Relaxed structures: amorphous Al65Si35 oxynitride with 18% N

A learned potential made each cell by melting and quenching, and DFT then relaxed it at 0 K.

A cell of the glass, with its volume free (Al25N11O49Si14), relaxed in r2SCAN+rVV10:
99
Lattice="10.346 0 0 0 10.346 0 0 0 10.346" pbc="T T T"
Al 0.323 2.942 0.049
Al 6.167 6.191 0.245
O 0.31 9.768 0.168
N 7.846 5.546 0.385
O 8.185 10.212 0.498
Al 1.666 5.354 0.7
O 9.301 2.057 0.784
O 1.579 3.653 0.967
O 2.294 8.382 0.971
O 0.101 5.869 1.129
O 8.975 7.998 1.207
Si 9.48 9.509 1.247
Si 8.962 6.375 1.282
O 5.534 9.491 1.385
O 5.297 2.469 1.451
O 5.171 6.889 1.451
Al 5.454 0.771 2.225
O 2.448 6.072 2.19
Si 2.26 7.737 2.445
Si 5.257 8.12 2.43
Al 8.747 1.499 2.483
O 7.1 1.043 2.624
O 6.714 4.304 2.807
O 8.447 6.204 2.839
N 9.709 10.219 2.788
Si 5.525 3.303 2.931
O 3.846 0.965 2.962
O 3.973 3.811 3.226
N 3.716 8.262 3.26
Al 2.486 4.803 3.436
O 9.04 2.928 3.509
N 0.987 7.986 3.54
O 6.449 8.025 3.476
Al 8.281 4.599 3.582
O 1.553 3.331 3.831
Al 3.065 2.329 4.043
Si 10.164 9.163 4.057
Al 7.701 7.133 4.196
Al 3.56 9.951 4.227
O 5.759 2.36 4.281
O 9.992 5.065 4.442
O 2.263 0.831 4.633
Al 10.29 3.335 4.705
O 9.121 8.022 4.676
O 5.256 10.141 4.671
Al 0.457 6.606 4.779
N 2.283 5.853 4.966
Al 3.392 7.329 4.959
O 7.51 5.516 5.055
Si 6.133 1.022 5.224
O 0.231 9.941 5.505
O 2.825 8.858 5.629
O 3.289 3.142 5.74
O 7.552 0.54 5.837
Si 1.3 0.773 5.941
O 4.807 7.084 5.858
O 0.442 2.167 6.022
O 8.764 3.483 6.279
Al 2.376 4.597 6.331
Si 7.548 4.6 6.441
O 5.322 1.536 6.571
O 0.173 6.87 6.585
O 6.11 4.043 6.811
Al 4.596 3.17 7.014
O 6.847 7.906 7.102
O 0.727 4.485 7.183
Si 5.27 7.788 7.214
N 2.299 0.673 7.28
Al 2.857 9.293 7.323
Al 8.079 0.044 7.455
Al 10.027 2.786 7.608
O 3.587 4.672 7.598
O 4.623 9.331 7.586
N 8.216 5.515 7.744
Si 9.99 5.661 7.685
Al 0.202 8.134 7.927
O 8.98 8.911 7.927
Al 5.218 0.646 8.077
O 9.075 1.358 8.21
O 4.537 6.999 8.431
Al 7.977 7.386 8.355
N 1.795 8.556 8.553
Si 2.584 1.466 8.768
N 4.21 2.14 8.772
N 6.761 0.236 8.878
O 1.202 2.325 8.939
Si 3.911 5.577 8.948
O 9.923 6.77 8.913
O 9.656 3.823 9.136
Al 8.004 4.406 9.402
O 7.078 2.891 9.644
O 2.483 5.825 9.626
O 6.84 7.724 9.733
Al 8.111 1.401 9.768
N 5.137 4.864 9.842
O 2.711 0.311 9.955
Al 5.319 3.086 10.068
Si 1.796 9.29 10.062
Al 6.714 9.373 10.275

A cell of the glass, with its volume free (Al27N11O52Si14), relaxed in r2SCAN+rVV10:
104
Lattice="10.5254 0 0 0 10.5254 0 0 0 10.5254" pbc="T T T"
Si 9.838 6.899 0.219
Si 5.624 0.473 0.256
O 3.103 2.034 0.368
Al 8.148 4.225 0.402
O 3.33 7.584 0.513
O 9.071 8.428 0.457
Al 1.458 1.737 0.702
N 0.884 6.953 0.656
O 6.548 7.654 0.784
O 6.554 3.805 0.921
O 8.618 5.996 0.878
Al 10.31 9.635 0.921
N 10.248 0.935 1.023
O 4.63 9.839 0.959
Al 4.87 8.112 1.139
N 5.518 1.423 1.634
O 9.054 3.69 1.944
Al 2.235 6.847 1.906
O 1.222 2.96 2.046
Si 6.091 2.878 2.143
O 3.39 5.411 2.093
Al 7.611 6.987 2.238
Al 10.056 2.289 2.291
O 2.383 0.314 2.37
Al 4.199 0.472 2.531
O 0.276 9.163 2.473
Al 2.202 4.267 2.722
O 4.931 7.42 2.731
O 6.802 5.554 2.927
O 4.977 3.767 3.033
Al 4.996 5.627 2.975
O 1.198 5.707 2.987
Si 1.653 9.582 3.132
O 2.506 8.172 3.21
O 7.709 8.416 3.269
O 7.231 2.723 3.351
Al 8.145 4.421 3.439
O 9.119 5.956 3.544
O 4.356 9.763 3.842
O 9.817 1.595 3.866
O 4.627 1.463 4.154
Si 0.085 5.974 4.152
O 2.838 3.807 4.41
Al 4.351 8.005 4.372
O 6.962 0.269 4.571
Al 4.527 3.112 4.623
Al 8.167 1.797 4.664
O 4.705 6.16 4.728
Si 7.365 9.055 4.696
O 1.212 10.024 4.721
O 0.502 7.255 4.98
Si 5.244 0.044 5.052
O 8.404 3.686 5.148
N 0.322 4.536 5.058
Al 0.199 0.919 5.358
N 5.833 8.741 5.424
Si 1.673 3.744 5.564
Al 1.309 8.535 5.7
O 1.335 2.193 5.756
O 5.279 3.962 5.928
O 3.032 8.096 5.902
O 8.474 8.886 5.869
O 9.057 0.926 6.019
Si 9.551 4.345 6.204
Si 5.262 5.563 6.167
N 4.795 0.631 6.562
N 9.347 5.891 6.79
O 6.568 6.301 6.795
O 2.014 4.056 7.134
Al 8.666 10.14 7.126
O 0.811 0.512 7.225
O 4.056 5.996 7.175
Al 6.315 8.383 7.238
O 0.273 8.563 7.249
N 9.825 3.23 7.498
Si 3.293 7.853 7.569
O 7.185 2.426 7.656
Al 0.166 6.759 7.692
O 7.01 10.104 7.662
Al 6.106 1.084 7.761
Al 1.073 2.3 7.75
Al 3.665 0.245 7.911
Al 8.013 6.211 8.001
O 4.781 8.267 8.08
O 2.821 1.808 8.203
Al 2.969 5.106 8.2
N 2.549 9.349 8.23
N 2.029 6.757 8.35
Si 0.826 9.788 8.311
Si 8.36 3.246 8.373
O 7.445 7.808 8.592
O 9.562 10.407 8.715
O 7.853 4.712 9.025
O 9.702 6.681 9.148
O 3.799 3.996 9.25
N 4.989 1.16 9.292
O 0.747 2.083 9.534
Si 3.738 2.398 9.463
Al 9.71 1.301 9.847
O 8.585 2.635 9.91
Al 1.967 7.834 9.951
O 0.877 9.379 9.982
Al 7.475 8.627 10.154
O 7.031 10.287 10.408

A cell of the glass, with its volume free (Al25N11O49Si14), relaxed in r2SCAN+rVV10:
99
Lattice="10.4598 0 0 0 10.4598 0 0 0 10.4598" pbc="T T T"
Al 4.418 9.833 0.109
Al 1.713 0.379 0.333
O 7.025 2.624 0.392
O 1.991 6.844 0.357
Si 2.915 5.523 0.472
Si 8.665 2.214 0.568
O 8.787 6.276 0.57
Al 9.727 9.933 0.701
Al 8.021 7.971 0.912
O 9.226 3.685 0.959
O 4.432 5.801 0.974
O 4.469 2.831 1.24
O 2.164 1.71 1.288
O 0.99 9.495 1.267
O 5.308 0.142 1.423
O 9.136 0.993 1.448
O 3.617 8.838 1.37
N 2.136 4.518 1.62
Al 2.037 8.089 1.564
Si 2.914 3.055 1.736
Al 6.08 3.446 1.668
Si 8.621 5.046 1.714
O 6.418 7.99 1.659
N 6.942 4.999 2.027
Al 5.726 6.37 1.956
O 8.93 8.913 2.182
Al 5.012 8.901 2.507
Al 4.681 1.209 2.669
Al 1.09 5.46 2.778
N 9.707 5.243 3.052
N 1.931 7.112 3.16
O 4.772 7.211 3.269
N 5.849 2.516 3.4
N 3.278 2.72 3.431
O 0.388 2.907 3.721
O 4.497 10.217 3.727
O 8.426 2.919 3.817
Al 9.181 9.39 3.843
Al 3.488 6.213 3.998
Si 9.632 3.927 4.16
O 1.948 4.794 4.253
Si 1.83 2.815 4.396
Si 4.611 3.281 4.351
O 0.277 8.819 4.36
O 4.713 4.914 4.53
Si 7.102 2.467 4.597
Si 1.502 7.736 4.738
O 9.732 0.431 4.773
O 2.006 1.188 4.849
O 2.356 9.142 5.203
O 8.037 9.089 5.208
Al 0.921 10.33 5.228
O 7.088 1.068 5.35
Al 4.075 9.685 5.38
O 2.882 6.831 5.547
O 6.777 3.665 5.602
O 0.414 6.725 5.558
O 5.41 8.619 5.585
N 7.33 6.526 5.732
O 4.395 2.502 5.809
N 9.803 4.479 5.882
Al 1.241 5.091 5.889
Al 6.085 5.213 5.937
Si 6.884 8.136 5.911
O 1.827 3.235 5.998
Al 8.531 0.438 6.063
Al 9.162 6.336 6.249
Al 2.635 1.651 6.546
O 3.688 0.174 6.836
O 9.175 1.978 6.948
O 1.211 0.54 7.221
O 5.003 4.642 7.221
Si 4.773 3.076 7.389
Si 9.494 3.562 7.367
O 1.98 5.412 7.445
Al 3.016 6.886 7.378
O 7.033 8.544 7.602
O 9.156 10.037 7.555
O 4.709 7.097 7.754
N 9.245 7.091 7.938
O 2.19 8.272 7.928
O 3.26 2.644 7.965
Al 2.531 9.908 8.026
O 5.909 2.299 8.188
Al 10.111 1.07 8.308
O 0.426 3.204 8.264
N 8.299 4.295 8.348
Al 2.057 3.938 8.398
Si 8.71 8.632 8.377
Si 5.858 7.747 8.64
Al 7.312 2.868 8.992
Al 8.374 5.972 9.14
O 8.733 1.815 9.415
O 6.774 6.694 9.446
O 5.369 8.984 9.487
O 2.999 4.591 9.644
O 3.023 0.005 9.668
O 0.315 0.424 9.794
N 8.651 8.974 10.009

A cell of the glass, with its volume free (Al27N11O52Si14), relaxed in r2SCAN+rVV10:
104
Lattice="10.5746 0 0 0 10.5746 0 0 0 10.5746" pbc="T T T"
N 2.555 4.941 0.031
Al 2.948 0.676 0.118
Al 4.621 8.444 0.164
O 8.424 3.522 0.27
Al 4.131 3.56 0.296
O 7.815 6.654 0.263
N 4.554 10.335 0.301
O 9.267 9.224 0.404
O 9.7 1.261 0.727
O 5.525 4.777 0.806
O 0.462 3.509 0.925
O 3.342 7.543 1.148
Si 9.551 2.889 1.189
Al 10.476 7.933 1.157
O 6.967 0.35 1.403
Al 1.443 4.822 1.55
O 5.978 8.395 1.497
Al 8.684 10.506 1.528
O 2.407 0.973 1.757
O 0.625 6.375 1.839
Al 7.308 7.287 1.752
O 3.792 3.146 1.95
O 1.218 8.862 2.018
Al 5.393 10.048 2.107
Si 5.779 4.716 2.424
O 8.895 7.689 2.383
Si 2.717 8.397 2.445
O 6.57 3.318 2.636
Si 3.362 1.813 2.687
O 9.152 2.969 2.757
O 3.891 9.365 2.846
O 6.845 5.957 2.88
O 4.792 1.064 3.138
O 1.812 4.774 3.266
O 4.558 5.065 3.35
O 9.105 10.179 3.27
O 2.669 7.236 3.649
Si 7.785 2.998 3.692
Al 0.995 6.424 3.703
O 1.163 0.097 4.047
Al 9.152 7.259 4.051
O 2.739 2.166 4.195
O 9.906 5.662 4.196
Si 10.472 9.762 4.158
O 6.095 9.888 4.263
O 7.757 1.591 4.43
N 0.132 8.121 4.428
Al 3.846 6.162 4.461
Al 2.244 3.789 4.591
Si 4.967 0.511 4.704
Al 6.82 5.91 4.796
N 7.554 4.185 4.882
O 5.317 6.913 5.026
Al 7.993 10.573 4.954
Al 2.122 0.757 5.31
N 7.796 7.541 5.285
O 3.659 10.511 5.403
O 5.404 1.782 5.62
O 0.867 3.605 5.59
O 3.45 4.683 5.572
O 1.427 6.171 5.592
Al 6.117 8.49 5.604
O 9.674 10.216 5.631
Al 10.484 5.093 5.784
Al 0.674 7.659 6.153
O 7.162 10.008 6.399
Si 7.894 4.014 6.533
N 1.062 1.154 6.731
O 7.4 5.599 6.789
O 9.884 6.573 6.761
O 9.495 3.918 6.908
Si 8.307 6.994 6.888
Si 0.07 10.398 7.088
Si 5.58 2.238 7.174
Al 0.56 2.831 7.201
Si 3.47 4.572 7.223
N 5.217 8.545 7.202
O 7.081 2.871 7.335
N 1.017 8.977 7.268
O 4.525 3.403 7.561
O 4.028 6 7.698
Al 6.162 9.979 7.824
O 2.033 4.078 7.88
O 5.396 0.967 8.142
Si 4.437 7.506 8.215
N 8.023 7.683 8.392
N 9.665 10.536 8.461
O 0.368 2.564 9.02
Al 1.585 8.907 9.006
O 6.857 5.074 9.081
N 3.222 8.05 9.244
Al 8.608 9.284 9.26
Si 7.108 6.624 9.415
O 7.018 10.098 9.391
O 5.552 7.3 9.555
Al 0.016 0.93 9.675
Al 1.724 3.533 9.662
O 1.55 10.53 9.846
O 3.022 2.365 10.039
O 0.81 7.673 10.133
Al 6.037 0.736 10.338
O 5.731 2.532 10.328
Al 6.838 3.915 10.359
Al 2.384 6.784 10.387

A cell of the glass, with its volume free (Al25N11O49Si14), relaxed in r2SCAN+rVV10:
99
Lattice="10.3351 0 0 0 10.3351 0 0 0 10.3351" pbc="T T T"
Al 3.849 3.382 0.125
O 2.686 8.325 0.39
O 2.069 0.518 0.467
O 2.105 2.963 0.519
O 6.609 0.839 0.649
N 8.718 6.511 0.638
Al 6.882 7.465 0.646
Al 8.185 0.105 0.762
N 5.371 6.528 0.759
Si 8.955 4.87 1.189
O 2.119 5.232 1.259
Al 9.379 8.244 1.265
Si 1.92 1.674 1.506
Al 3.89 5.703 1.479
O 7.641 8.728 1.601
O 9.76 9.977 1.721
O 4.435 3.892 1.77
O 7.581 4.316 1.823
Si 2.192 8.188 1.886
O 0.607 7.569 2.017
O 0.573 1.735 2.404
O 10.089 4.748 2.361
Al 1.22 5.899 2.539
O 3.209 1.617 2.585
N 3.08 6.922 2.693
O 8.114 1.051 2.788
O 2.157 9.502 2.889
Si 9.764 0.699 3.003
Al 4.57 2.747 3.118
Si 7.141 4.465 3.363
Al 3.722 0.081 3.537
O 5.354 1.018 3.522
O 6.593 2.973 3.704
Si 6.921 1.38 3.848
O 5.901 5.359 3.767
O 4.516 8.894 3.897
O 1.235 5.328 4.157
Si 3.589 7.599 4.163
Al 10.157 4.159 4.329
O 8.432 4.942 4.295
O 9.639 2.497 4.444
N 9.948 10.211 4.494
O 4.163 3.436 4.688
Al 1.366 9.45 4.713
O 2.12 7.775 4.902
O 2.725 0.227 5.039
O 7.641 8.024 5.029
O 4.523 6.824 5.26
O 7.451 1.03 5.383
Al 5.123 5.129 5.407
Al 8.199 6.352 5.372
O 9.814 6.992 5.564
Al 9.372 1.328 5.709
Al 1.063 6.176 5.709
Al 9.254 8.786 5.745
Al 6.056 7.724 5.836
O 0.391 4.394 6.097
Si 4.16 3.007 6.316
O 0.657 9.119 6.326
O 4.811 1.403 6.445
N 6.712 5.966 6.367
O 5.762 3.657 6.57
Al 3.266 0.536 6.664
O 3.649 4.643 6.676
Al 6.44 0.437 6.818
O 2.644 2.277 6.765
N 5.638 9.137 6.839
Al 1.024 3.073 7.106
O 1.858 6.665 7.245
N 10.05 1.763 7.42
N 8.54 9.504 7.357
Si 6.787 4.645 7.458
Al 1.581 8.403 7.577
O 8.108 3.788 7.704
N 3.103 9.463 7.87
Al 2.757 5.337 8.056
Si 4.705 8.812 8.189
O 8.976 6.887 8.266
O 6.674 1.171 8.371
O 4.459 7.194 8.445
Al 9.774 0.145 8.532
O 1.563 4.032 8.458
Si 8.218 8.358 8.569
Al 8.997 2.753 8.812
O 6.261 5.136 8.898
O 0.835 9.394 8.876
O 6.815 7.962 9.245
Si 5.045 6.046 9.52
Si 9.589 6.026 9.505
O 4.93 9.793 9.513
N 3.703 4.998 9.611
O 0.83 6.231 9.625
Si 5.723 0.913 9.662
O 4.578 2.04 9.734
Al 2.415 9.678 9.659
O 9.063 1.262 9.828
O 8.973 9.072 9.892
N 9.563 4.255 10.004
Al 1.299 4.515 10.172

A cell of the glass, with its volume free (Al25N11O49Si14), relaxed in r2SCAN+rVV10:
99
Lattice="10.369 0 0 0 10.369 0 0 0 10.369" pbc="T T T"
O 9.315 0.896 0.105
Al 8.189 4.131 0.276
O 7.243 5.697 0.345
O 1.275 6.806 0.252
O 2.491 4.312 0.456
O 3.276 1.725 0.582
O 6.866 2.984 0.569
O 3.927 6.441 0.836
Si 10.289 1.923 0.941
Si 2.455 5.837 0.974
Si 4.576 0.723 1.244
Al 5.594 6.161 1.243
Al 1.719 9.951 1.202
N 9.474 3.336 1.399
O 8.995 7.143 1.371
O 3.481 9.806 1.547
O 0.906 1.054 1.98
Al 0.296 7.098 1.988
Si 6.245 3.278 2.064
O 0.669 8.873 2.145
O 5.678 4.725 2.186
O 5.981 7.578 2.178
O 4.98 2.256 2.273
O 1.67 6.007 2.442
O 5.589 10.36 2.549
Al 4.802 8.802 2.859
O 7.549 3.079 3.122
Si 9.415 3.398 3.096
N 8.368 9.37 3.145
Al 7.41 7.748 3.299
O 2.657 3.83 3.515
Si 9.967 9.135 3.465
Al 3.889 2.716 3.683
O 10.133 7.481 3.832
O 3.445 8.38 3.842
Al 6.937 10.275 3.826
O 10.006 2.103 3.929
N 10.014 4.704 3.877
Al 1.507 4.989 4.069
Al 1.152 1.173 4.161
O 3.032 1.222 4.152
O 7.623 6.337 4.291
O 4.521 6.044 4.438
O 6.174 8.668 4.356
O 5.294 3.355 4.689
N 0.561 9.78 4.74
Al 6.969 2.679 4.778
Si 3.552 7.209 4.914
N 7.065 1.002 5.225
N 2.027 6.572 5.33
Al 0.642 7.78 5.348
Al 9.843 4.128 5.622
Al 5.08 4.898 5.566
O 8.079 3.496 5.803
O 4.834 10.157 5.817
Al 3.365 0.67 5.899
O 1.279 4.212 5.872
Si 7.671 6.294 5.894
O 1.594 1.352 6.071
Al 5.995 8.763 6.179
O 4.363 7.739 6.383
O 6.452 5.392 6.474
O 9.133 5.638 6.466
N 7.631 7.833 6.623
Al 0.822 10.029 6.626
Al 6.016 0.882 6.721
O 4.423 1.945 6.843
O 3.808 4.612 6.845
Al 2.095 5.459 6.901
O 2.585 9.621 6.973
N 0.139 8.277 7.099
O 9.935 3.154 7.251
Al 1.073 2.327 7.486
Al 8.209 2.977 7.489
Si 8.885 8.176 7.714
Si 3.457 8.372 7.671
O 6.305 9.78 7.678
Si 3.998 3.237 7.789
O 0.256 0.733 8
O 6.977 1.907 8.005
O 2.494 7.12 8.028
Al 9.51 5.294 8.171
O 0.855 5.454 8.221
N 2.509 2.907 8.427
O 8.799 9.495 8.702
O 8.429 4.102 8.915
Al 0.877 7.177 8.864
O 4.3 8.718 8.948
O 5.043 3.421 8.988
N 9.18 6.943 9.006
Al 5.881 9.394 9.345
Si 10.02 10.337 9.334
Al 6.076 2.113 9.534
O 0.947 9.563 9.972
O 0.89 2.369 10.114
Si 2.444 2.851 10.126
O 6.908 8.137 10.06
N 5.583 0.573 10.272
Si 8.104 7.123 10.367
